Relaxed surfaces of Zr2AlSi (Amm2)

Miller indices refer to the conventional cell with roughly a = 3.8 Å, b = 3.9 Å, c = 10.2 Å. A slab's termination, or an adsorbate's site, needn't be the most stable one. Unless it was free, the lattice is the bulk crystal's, which may come from another functional.

A (001) slab (2 Al, 2 Si and 4 Zr atoms), relaxed in RPBE with the first 4 atoms held:
8
Lattice="3.8652 0 0 0 3.8775 0 0 0 23.0995" pbc="T T F"
Zr 0 0 6.425
Si 1.933 1.939 6.836
Al 1.933 0 8.538
Zr 0 1.939 9.222
Zr 1.933 0 11.423
Si 0 1.939 12.037
Al 0 0 13.764
Zr 1.933 1.939 14.107

A (001) slab with H added as an adsorbate (4 Al, 1 H, 4 Si and 8 Zr atoms), relaxed in RPBE with the first 8 atoms held:
17
Lattice="3.8652 3.8775 0 -3.8652 3.8775 0 0 0 23.0995" pbc="T T F"
Zr 0 0 6.425
Zr 0 3.877 6.425
Si -1.933 1.939 6.836
Si 1.933 1.939 6.836
Al -1.933 3.877 8.538
Al 1.933 3.877 8.538
Zr 0 1.939 9.222
Zr 0 5.816 9.222
Zr 1.933 3.877 11.342
Zr -1.933 3.877 11.45
Si 0 1.939 12.059
Si 0 5.816 12.059
Al 0.222 3.877 13.731
Al 3.643 3.877 13.731
Zr -1.933 2.201 14.215
Zr -1.933 5.553 14.215
H -1.933 3.877 15.368

A (001) slab with H added as an adsorbate (4 Al, 1 H, 4 Si and 8 Zr atoms), relaxed in RPBE with the first 8 atoms held:
17
Lattice="3.8652 3.8775 0 -3.8652 3.8775 0 0 0 23.0995" pbc="T T F"
Zr -1.933 1.939 6.501
Zr 1.933 1.939 6.501
Al 0 0 6.847
Al 0 3.877 6.847
Si 0 1.939 8.549
Si 0 5.816 8.549
Zr -1.933 3.877 9.222
Zr 1.933 3.877 9.222
Zr 0 1.939 11.363
Zr 0 5.816 11.452
Al -1.933 3.877 12.059
Al 1.933 3.877 12.059
Si -1.775 1.939 13.686
Si 1.775 1.939 13.686
Zr 0 4.077 14.288
Zr 0 7.555 14.288
H 0 5.816 15.453

A (001) slab with H added as an adsorbate (4 Al, 1 H, 4 Si and 8 Zr atoms), relaxed in RPBE with the first 8 atoms held:
17
Lattice="3.8652 3.8775 0 -3.8652 3.8775 0 0 0 23.0995" pbc="T T F"
Zr -1.933 1.939 6.501
Zr 1.933 1.939 6.501
Al 0 0 6.847
Al 0 3.877 6.847
Si 0 1.939 8.549
Si 0 5.816 8.549
Zr -1.933 3.877 9.222
Zr 1.933 3.877 9.222
Zr 0 1.982 11.413
Zr 0 5.772 11.413
Al -1.975 3.877 12.051
Al 1.975 3.877 12.051
Si -1.933 1.939 13.709
Si 1.933 1.939 13.709
Zr 0 3.877 14.189
Zr 0 0 14.405
H 0 0 16.311
